Relaxed crystal structures

ThPaN2 (P4/mmm), relaxed in r2SCAN:
{"group": "P4/mmm", "cell": {"a": 3.574, "c": 5.06}, "sites": [["Th", "1a", 0, 0, 0], ["Pa", "1d", 0.5, 0.5, 0.5], ["N", "1b", 0, 0, 0.5], ["N", "1c", 0.5, 0.5, 0]]}

Th3Ta2N7 (I4/mmm), relaxed in r2SCAN:
{"group": "I4/mmm", "cell": {"a": 4.039, "c": 20.542}, "sites": [["Th", "2b", 0, 0, 0.5], ["Th", "4e", 0, 0, 0.3159], ["Ta", "4e", 0, 0, 0.098], ["N", "2a", 0, 0, 0], ["N", "8g", 0, 0.5, 0.0996], ["N", "4e", 0, 0, 0.2055]]}

LaPa3N4 (Cmmm), relaxed in r2SCAN:
{"group": "Cmmm", "cell": {"a": 10.054, "b": 7.085, "c": 3.539}, "sites": [["La", "2a", 0, 0, 0], ["Pa", "2b", 0.5, 0, 0], ["Pa", "4f", 0.25, 0.25, 0.5], ["N", "4g", 0.2608, 0, 0], ["N", "4j", 0, 0.277, 0.5]]}

CaPa3N4 (Cmmm), no spin, relaxed in r2SCAN:
{"group": "Cmmm", "cell": {"a": 9.838, "b": 6.998, "c": 3.486}, "sites": [["Ca", "2a", 0, 0, 0], ["Pa", "2b", 0.5, 0, 0], ["Pa", "4f", 0.25, 0.25, 0.5], ["N", "4g", 0.2503, 0, 0], ["N", "4j", 0, 0.261, 0.5]]}

BaPa3N3Te (P4/nmm), relaxed in r2SCAN:
{"group": "P4/nmm", "origin": 1, "cell": {"a": 4.864, "c": 15.936}, "sites": [["Pa", "2a", 0, 0, 0], ["N", "2c", 0, 0.5, 0.0044], ["Pa", "2c", 0, 0.5, 0.1617], ["Pa", "2c", 0, 0.5, 0.8484], ["N", "4f", 0, 0, 0.156], ["Te", "2c", 0, 0.5, 0.3777], ["Ba", "2c", 0, 0.5, 0.6034]]}

BaPa3N3Te (P4/nmm), no spin, relaxed in r2SCAN:
{"group": "P4/nmm", "origin": 1, "cell": {"a": 4.841, "c": 15.613}, "sites": [["Pa", "2a", 0, 0, 0], ["N", "2c", 0, 0.5, 0.0011], ["Pa", "2c", 0, 0.5, 0.1631], ["Pa", "2c", 0, 0.5, 0.8456], ["N", "4f", 0, 0, 0.1614], ["Te", "2c", 0, 0.5, 0.3789], ["Ba", "2c", 0, 0.5, 0.6016]]}

YPa3N4 (P4/nmm), relaxed in r2SCAN:
{"group": "P4/nmm", "origin": 1, "cell": {"a": 3.491, "c": 19.675}, "sites": [["Y", "2c", 0, 0.5, 0.0605], ["N", "2c", 0, 0.5, 0.1833], ["Pa", "2c", 0, 0.5, 0.3109], ["N", "2c", 0, 0.5, 0.4368], ["Pa", "2c", 0, 0.5, 0.563], ["N", "2c", 0, 0.5, 0.688], ["Pa", "2c", 0, 0.5, 0.8152], ["N", "2c", 0, 0.5, 0.9355]]}

YPa3N4 (P4/nmm), relaxed in PBEsol:
{"group": "P4/nmm", "origin": 1, "cell": {"a": 3.462, "c": 19.509}, "sites": [["Y", "2c", 0, 0.5, 0.0603], ["N", "2c", 0, 0.5, 0.184], ["Pa", "2c", 0, 0.5, 0.3111], ["N", "2c", 0, 0.5, 0.437], ["Pa", "2c", 0, 0.5, 0.563], ["N", "2c", 0, 0.5, 0.6884], ["Pa", "2c", 0, 0.5, 0.8155], ["N", "2c", 0, 0.5, 0.9352]]}

ScPa3N4 (P4/nmm), relaxed in r2SCAN:
{"group": "P4/nmm", "origin": 1, "cell": {"a": 3.452, "c": 19.271}, "sites": [["Sc", "2c", 0, 0.5, 0.0549], ["N", "2c", 0, 0.5, 0.1728], ["Pa", "2c", 0, 0.5, 0.3055], ["N", "2c", 0, 0.5, 0.4347], ["Pa", "2c", 0, 0.5, 0.5647], ["N", "2c", 0, 0.5, 0.6928], ["Pa", "2c", 0, 0.5, 0.8237], ["N", "2c", 0, 0.5, 0.9429]]}

LaPa3N4 (P4/nmm), no spin, relaxed in r2SCAN:
{"group": "P4/nmm", "origin": 1, "cell": {"a": 3.548, "c": 20.15}, "sites": [["La", "2c", 0, 0.5, 0.0673], ["N", "2c", 0, 0.5, 0.1948], ["Pa", "2c", 0, 0.5, 0.3174], ["N", "2c", 0, 0.5, 0.4389], ["Pa", "2c", 0, 0.5, 0.5609], ["N", "2c", 0, 0.5, 0.682], ["Pa", "2c", 0, 0.5, 0.8054], ["N", "2c", 0, 0.5, 0.9178]]}

LuPa3N4 (P4/nmm), relaxed in r2SCAN:
{"group": "P4/nmm", "origin": 1, "cell": {"a": 3.469, "c": 19.545}, "sites": [["Lu", "2c", 0, 0.5, 0.0584], ["N", "2c", 0, 0.5, 0.1788], ["Pa", "2c", 0, 0.5, 0.3089], ["N", "2c", 0, 0.5, 0.4359], ["Pa", "2c", 0, 0.5, 0.5636], ["N", "2c", 0, 0.5, 0.6897], ["Pa", "2c", 0, 0.5, 0.8178], ["N", "2c", 0, 0.5, 0.9393]]}

LuPa3N4 (P4/nmm), relaxed in PBEsol:
{"group": "P4/nmm", "origin": 1, "cell": {"a": 3.442, "c": 19.383}, "sites": [["Lu", "2c", 0, 0.5, 0.0584], ["N", "2c", 0, 0.5, 0.1798], ["Pa", "2c", 0, 0.5, 0.3092], ["N", "2c", 0, 0.5, 0.4362], ["Pa", "2c", 0, 0.5, 0.5636], ["N", "2c", 0, 0.5, 0.69], ["Pa", "2c", 0, 0.5, 0.8181], ["N", "2c", 0, 0.5, 0.9389]]}

YPa3N4 (P4/nmm), relaxed in r2SCAN:
{"group": "P4/nmm", "origin": 1, "cell": {"a": 3.49, "c": 39.414}, "sites": [["Y", "2c", 0, 0.5, 0.0303], ["N", "2c", 0, 0.5, 0.0947], ["Pa", "2c", 0, 0.5, 0.1543], ["N", "2c", 0, 0.5, 0.2177], ["Pa", "2c", 0, 0.5, 0.2801], ["N", "2c", 0, 0.5, 0.343], ["Pa", "2c", 0, 0.5, 0.4058], ["N", "2c", 0, 0.5, 0.4686], ["Pa", "2c", 0, 0.5, 0.5314], ["N", "2c", 0, 0.5, 0.5943], ["Pa", "2c", 0, 0.5, 0.6571], ["N", "2c", 0, 0.5, 0.72], ["Pa", "2c", 0, 0.5, 0.7827], ["N", "2c", 0, 0.5, 0.8468], ["Y", "2c", 0, 0.5, 0.9086], ["N", "2c", 0, 0.5, 0.969]]}

LuPa3N4 (Cmmm), relaxed in r2SCAN:
{"group": "Cmmm", "cell": {"a": 9.766, "b": 6.96, "c": 3.437}, "sites": [["Lu", "2a", 0, 0, 0], ["Pa", "2b", 0.5, 0, 0], ["Pa", "4f", 0.25, 0.25, 0.5], ["N", "4g", 0.2421, 0, 0], ["N", "4j", 0, 0.241, 0.5]]}

LuPa3N4 (P4/nmm), relaxed in r2SCAN:
{"group": "P4/nmm", "origin": 1, "cell": {"a": 3.469, "c": 39.118}, "sites": [["Lu", "2c", 0, 0.5, 0.0294], ["N", "2c", 0, 0.5, 0.0904], ["Pa", "2c", 0, 0.5, 0.1507], ["N", "2c", 0, 0.5, 0.2147], ["Pa", "2c", 0, 0.5, 0.2777], ["N", "2c", 0, 0.5, 0.3413], ["Pa", "2c", 0, 0.5, 0.4047], ["N", "2c", 0, 0.5, 0.4683], ["Pa", "2c", 0, 0.5, 0.5318], ["N", "2c", 0, 0.5, 0.5953], ["Pa", "2c", 0, 0.5, 0.6588], ["N", "2c", 0, 0.5, 0.7225], ["Pa", "2c", 0, 0.5, 0.7859], ["N", "2c", 0, 0.5, 0.8512], ["Lu", "2c", 0, 0.5, 0.9117], ["N", "2c", 0, 0.5, 0.9701]]}

LuPa3N4 (R-3m), relaxed in r2SCAN:
{"group": "R-3m", "cell": {"a": 3.436, "c": 34.372}, "sites": [["Lu", "3a", 0, 0, 0], ["Pa", "3b", 0, 0, 0.5], ["Pa", "6c", 0, 0, 0.2514], ["N", "6c", 0, 0, 0.3729], ["N", "6c", 0, 0, 0.1243]]}
